Relaxed structures: R-3m NaErS2(10-14) on P-4m2 Ga2AsP(100) [zincblende (110)]

2 cells of NaErS2(10-14) on 3 of Ga2AsP(100), with [1-210] along [010]; the film is strained by +4.9% and +0.0% in the plane and −0.9% along its normal. The learned potential PET-MAD placed the film on the substrate, for up to three pairs of terminations. DFT then relaxed up to 6 Å on each side of the interface, with the rest of the substrate held and the rest of the film rigid, and the same atoms of each slab alone.

The interface (18 As, 14 Er, 36 Ga, 14 Na, 18 P and 28 S atoms), relaxed in r2SCAN+rVV10:
128
Lattice="3.9122 0 0 0 16.6834 0 0 0 56" pbc="T T F"
As 0 0.17 7.442
As 0 5.731 7.442
As 0 11.292 7.442
Ga 1.956 4.547 8.178
Ga 1.956 10.108 8.178
Ga 1.956 15.67 8.178
Ga 0.007 1.435 9.564
Ga 0.007 6.996 9.564
Ga 0.007 12.557 9.564
P 1.962 2.784 9.711
P 1.962 8.345 9.711
P 1.962 13.906 9.711
As 0.004 0.038 11.604
As 0.004 5.599 11.604
As 0.004 11.16 11.604
Ga 1.96 4.15 11.662
Ga 1.96 9.711 11.662
Ga 1.96 15.273 11.662
Ga 0 1.439 13.589
P 1.956 2.781 13.589
Ga 0 7 13.589
P 1.956 8.342 13.589
Ga 0 12.561 13.589
P 1.956 13.903 13.589
As 0 0 15.545
Ga 1.956 4.122 15.545
As 0 5.561 15.545
Ga 1.956 9.683 15.545
As 0 11.122 15.545
Ga 1.956 15.244 15.545
Ga 0 1.439 17.501
P 1.956 2.781 17.501
Ga 0 7 17.501
P 1.956 8.342 17.501
Ga 0 12.561 17.501
P 1.956 13.903 17.501
As 0 0 19.457
Ga 1.956 4.122 19.457
As 0 5.561 19.457
Ga 1.956 9.683 19.457
As 0 11.122 19.457
Ga 1.956 15.244 19.457
Ga 0 1.439 21.414
P 1.956 2.781 21.414
Ga 0 7 21.414
P 1.956 8.342 21.414
Ga 0 12.561 21.414
P 1.956 13.903 21.414
As 0 0 23.37
Ga 1.956 4.122 23.37
As 0 5.561 23.37
Ga 1.956 9.683 23.37
As 0 11.122 23.37
Ga 1.956 15.244 23.37
Ga 3.911 1.463 25.299
P 1.955 2.762 25.271
P 1.955 13.859 25.275
Ga 3.911 6.99 25.362
P 1.955 8.369 25.353
Ga 3.911 12.516 25.395
Ga 1.954 15.35 27.063
As 3.911 5.407 27.236
As 3.91 0.05 27.256
Ga 1.955 3.986 27.279
Ga 1.955 9.697 27.342
As 3.911 11.167 27.502
Ga 3.91 6.889 29.103
P 1.954 14.269 29.1
Ga 3.91 1.527 29.217
P 1.954 8.222 29.154
Ga 3.91 13.039 29.186
P 1.954 2.787 29.282
S 3.909 5.822 31.345
S 3.908 0.517 31.57
Er 1.952 15.305 31.716
Na 1.954 3.793 31.783
Er 1.953 7.662 31.788
Na 1.952 11.406 31.844
S 3.909 13.397 31.802
S 3.909 9.465 31.979
Er 3.908 0.937 34.422
S 1.952 15.738 34.411
S 1.952 2.873 34.5
Na 3.909 5.295 34.535
S 1.952 7.425 34.484
Er 3.908 9.354 34.588
Na 3.908 13.413 34.58
S 1.952 11.248 34.662
S 3.908 1.023 37.224
S 3.908 9.364 37.224
Er 1.952 2.987 37.292
Na 1.952 7.157 37.293
Er 1.952 11.328 37.292
Na 1.952 15.499 37.293
S 3.907 4.953 37.363
S 3.907 13.295 37.363
S 1.952 3.042 39.989
S 1.952 11.384 39.989
Na 3.908 0.835 40.058
Er 3.908 5.006 40.057
S 1.951 6.973 40.129
Na 3.908 9.177 40.058
Er 3.908 13.348 40.057
S 1.951 15.315 40.129
Na 1.952 2.855 42.824
S 3.908 5.062 42.754
Er 1.952 7.026 42.823
Na 1.952 11.197 42.824
S 3.908 13.404 42.754
Er 1.952 15.368 42.823
S 3.907 0.651 42.894
S 3.907 8.992 42.894
Er 3.908 0.695 45.647
S 1.951 2.653 45.624
Na 3.907 4.902 45.647
S 1.952 7.119 45.566
Er 3.908 9.037 45.647
S 1.951 10.995 45.624
Na 3.907 13.244 45.647
S 1.952 15.46 45.566
Er 1.952 2.853 48.256
Er 1.952 11.195 48.256
S 3.91 0.893 48.371
Na 1.956 6.867 48.421
S 3.91 9.235 48.371
Na 1.956 15.209 48.421
S 3.91 4.665 48.516
S 3.91 13.007 48.516

The strained slab of R-3m NaErS2(10-14) alone (14 Er, 14 Na and 28 S atoms), relaxed in r2SCAN+rVV10:
56
Lattice="3.9122 0 0 0 16.6834 0 0 0 30.24" pbc="T T F"
S 3.906 5.458 6.725
S 3.905 13.801 6.725
Na 1.951 3.234 6.799
Na 1.949 11.576 6.8
S 3.905 0.822 6.868
S 3.906 9.163 6.868
Er 1.95 7.243 6.999
Er 1.949 15.586 6.999
Er 3.906 1.026 9.568
S 1.95 2.915 9.646
Na 3.906 5.157 9.56
S 1.95 7.44 9.586
Er 3.907 9.368 9.567
S 1.95 11.257 9.646
Na 3.906 13.499 9.559
S 1.95 15.782 9.585
S 3.907 1.057 12.285
S 3.907 9.399 12.285
Er 1.95 3.021 12.354
S 3.905 4.987 12.425
Na 1.95 7.191 12.355
Er 1.95 11.362 12.354
S 3.905 13.329 12.425
Na 1.95 15.533 12.355
Na 3.906 0.869 15.12
S 1.951 3.076 15.05
Er 3.906 5.04 15.119
Na 3.906 9.211 15.12
S 1.951 11.418 15.05
Er 3.906 13.382 15.119
S 1.949 7.007 15.19
S 1.949 15.349 15.19
S 3.907 5.096 17.816
S 3.907 13.438 17.816
Na 1.95 2.889 17.885
Er 1.95 7.06 17.884
Na 1.95 11.231 17.885
Er 1.95 15.402 17.884
S 3.905 0.685 17.955
S 3.905 9.027 17.955
S 1.95 7.153 20.628
S 1.95 15.495 20.628
Er 3.906 0.729 20.708
S 1.949 2.687 20.685
Na 3.906 4.936 20.709
Er 3.906 9.071 20.708
S 1.949 11.029 20.685
Na 3.906 13.278 20.709
Er 1.95 2.887 23.317
Er 1.95 11.229 23.317
S 3.909 0.927 23.432
S 3.909 9.269 23.432
Na 1.955 6.901 23.483
Na 1.955 15.243 23.483
S 3.908 4.699 23.578
S 3.908 13.041 23.578

The interface (18 As, 14 Er, 36 Ga, 14 Na, 18 P and 28 S atoms), relaxed in r2SCAN+rVV10:
128
Lattice="3.9122 0 0 0 16.6834 0 0 0 56" pbc="T T F"
P 1.956 2.947 7.256
P 1.956 8.508 7.256
P 1.956 14.069 7.256
Ga 3.911 1.808 7.798
Ga 3.911 7.369 7.798
Ga 3.911 12.93 7.798
Ga 1.962 4.116 9.324
Ga 1.962 9.678 9.324
Ga 1.962 15.239 9.324
As 0.005 5.553 9.368
As 0.005 11.114 9.368
As 0.005 16.675 9.368
Ga 0.002 1.444 11.339
P 1.958 2.796 11.325
Ga 0.002 7.005 11.339
P 1.958 8.357 11.325
Ga 0.002 12.566 11.339
P 1.958 13.918 11.325
As 0 0 13.286
Ga 1.956 4.122 13.286
As 0 5.561 13.286
Ga 1.956 9.683 13.286
As 0 11.122 13.286
Ga 1.956 15.244 13.286
Ga 0 1.439 15.242
P 1.956 2.781 15.242
Ga 0 7 15.242
P 1.956 8.342 15.242
Ga 0 12.561 15.242
P 1.956 13.903 15.242
As 0 0 17.198
Ga 1.956 4.122 17.198
As 0 5.561 17.198
Ga 1.956 9.683 17.198
As 0 11.122 17.198
Ga 1.956 15.244 17.198
Ga 0 1.439 19.154
P 1.956 2.781 19.154
Ga 0 7 19.154
P 1.956 8.342 19.154
Ga 0 12.561 19.154
P 1.956 13.903 19.154
As 0 0 21.11
Ga 1.956 4.122 21.11
As 0 5.561 21.11
Ga 1.956 9.683 21.11
As 0 11.122 21.11
Ga 1.956 15.244 21.11
Ga 0 1.439 23.066
P 1.956 2.781 23.066
Ga 0 7 23.066
P 1.956 8.342 23.066
Ga 0 12.561 23.066
P 1.956 13.903 23.066
Ga 1.955 4.146 24.994
Ga 1.955 9.673 25.041
As 3.911 11.104 25.013
Ga 1.955 15.257 24.994
As 3.912 0.028 25.056
As 3.911 5.593 25.064
P 1.955 13.804 26.855
P 1.955 2.766 26.975
Ga 3.91 7.079 27.03
Ga 3.911 12.471 27.025
Ga 3.911 1.415 27.084
P 1.954 8.409 27.06
Ga 1.954 4.521 28.484
Ga 1.954 15.436 28.459
Ga 1.953 9.927 28.958
As 3.909 5.721 29.113
As 3.909 11.331 29.111
As 3.91 16.668 29.094
S 1.952 8.936 31.103
Er 3.908 7.226 31.745
Na 3.908 12.356 31.778
S 1.952 14.359 31.922
S 1.952 1.379 32.012
Na 3.908 3.353 32.019
S 1.952 5.414 32.063
Er 3.908 16.306 32.051
S 3.907 7.578 34.432
Na 1.951 9.809 34.584
Er 1.951 14.064 34.646
Na 1.951 1.531 34.748
Er 1.951 5.646 34.697
S 3.908 12.114 34.679
S 3.908 15.933 34.698
S 3.907 3.768 34.81
Er 3.908 3.681 37.446
S 1.952 5.645 37.377
Na 3.907 7.853 37.447
Er 3.908 12.023 37.446
S 1.952 13.987 37.377
Na 3.907 16.194 37.447
S 1.95 1.715 37.517
S 1.95 10.056 37.517
S 3.908 3.625 40.143
S 3.908 11.967 40.143
Er 1.951 1.661 40.211
Na 1.951 5.833 40.212
Er 1.951 10.003 40.211
Na 1.951 14.175 40.212
S 3.906 8.037 40.282
S 3.906 16.378 40.282
S 1.952 1.606 42.908
S 1.952 9.948 42.908
Na 3.907 3.813 42.977
S 1.95 6.017 43.047
Er 3.908 7.984 42.976
Na 3.907 12.155 42.977
S 1.95 14.359 43.047
Er 3.908 16.325 42.976
S 3.908 7.891 45.72
S 3.908 16.233 45.72
Na 1.95 1.766 45.801
S 3.907 4.015 45.777
Er 1.951 5.973 45.8
Na 1.95 10.108 45.801
S 3.907 12.357 45.777
Er 1.951 14.315 45.8
Er 3.908 3.815 48.409
Er 3.908 12.157 48.409
S 1.954 5.775 48.525
S 1.954 14.117 48.525
Na 3.912 8.143 48.575
Na 3.912 16.484 48.575
S 1.953 2.003 48.67
S 1.953 10.345 48.67
